Relaxed crystal structures

CsCuC2 (P42/mmc), relaxed in r2SCAN:
{"group": "P4_2/mmc", "cell": {"a": 4.906, "c": 9.301}, "sites": [["Cs", "2e", 0, 0, 0.25], ["Cu", "2b", 0.5, 0.5, 0], ["C", "4k", 0.1271, 0.5, 0.5]]}

Cs2CuAgC4 (I4/mmm), relaxed in r2SCAN:
{"group": "I4/mmm", "cell": {"a": 6.785, "c": 10.196}, "sites": [["Cs", "4d", 0, 0.5, 0.25], ["Cu", "2a", 0, 0, 0], ["Ag", "2b", 0, 0, 0.5], ["C", "4e", 0, 0, 0.1796], ["C", "4e", 0, 0, 0.3015]]}

Cs3CuC4 (R-3m), relaxed in r2SCAN:
{"group": "R-3m", "cell": {"a": 5.732, "c": 25.593}, "sites": [["Cu", "3a", 0, 0, 0], ["Cs", "3b", 0, 0, 0.5], ["Cs", "6c", 0, 0, 0.2531], ["C", "6c", 0, 0, 0.0718], ["C", "6c", 0, 0, 0.1209]]}

CsCaCuC4 (I-4m2), relaxed in r2SCAN:
{"group": "I-4m2", "cell": {"a": 4.522, "c": 16.891}, "sites": [["Cu", "2a", 0, 0, 0], ["Cs", "2b", 0, 0, 0.5], ["Ca", "2c", 0, 0.5, 0.25], ["C", "4e", 0, 0, 0.1083], ["C", "4e", 0, 0, 0.1821]]}

CsMgCuC4 (I-4m2), relaxed in r2SCAN:
{"group": "I-4m2", "cell": {"a": 4.338, "c": 15.546}, "sites": [["Cu", "2a", 0, 0, 0], ["Cs", "2b", 0, 0, 0.5], ["Mg", "2c", 0, 0.5, 0.25], ["C", "4e", 0, 0, 0.1177], ["C", "4e", 0, 0, 0.198]]}

CsBaCuC4 (R3m), relaxed in r2SCAN:
{"group": "R3m", "cell": {"a": 5.113, "c": 24.484}, "sites": [["Cu", "3a", 0, 0, 0], ["Ba", "3a", 0, 0, 0.482], ["Cs", "3a", 0, 0, 0.2794], ["C", "3a", 0, 0, 0.0746], ["C", "3a", 0, 0, 0.1258], ["C", "3a", 0, 0, 0.9237], ["C", "3a", 0, 0, 0.8725]]}

CsSrCuC4 (Cm), relaxed in r2SCAN:
{"group": "Cm", "cell": {"a": 11.175, "b": 4.071, "c": 9.025, "beta": 122.95}, "sites": [["Cs", "2a", 0, 0, 0], ["Sr", "2a", 0.1009, 0, 0.6029], ["Cu", "2a", 0.7867, 0, 0.2321], ["C", "2a", 0.6478, 0, 0.831], ["C", "2a", 0.7207, 0, 0.9959], ["C", "2a", 0.7869, 0, 0.4352], ["C", "2a", 0.7299, 0, 0.5223]]}
